Relaxed surfaces of B2Mg6N (P-3m1)

Miller indices refer to the conventional cell with roughly a = 3.1 Å, c = 16.4 Å. A slab's termination, or an adsorbate's site, needn't be the most stable one. Unless it was free, the lattice is the bulk crystal's, which may come from another functional.

A (0001) slab (B2Mg6N), relaxed in r2SCAN with the first 4 atoms held:
9
Lattice="3.154 0 0 -1.577 2.7315 0 0 0 27.868" pbc="T T F"
Mg 1.577 0.91 12.093
Mg 0 0 14.752
B 1.577 0.91 16.384
B 0 1.821 16.417
Mg 1.577 0.91 7.235
N 0 0 8.19
Mg 0 1.821 9.323
Mg 0 0 18.058
Mg 0 1.821 20.728
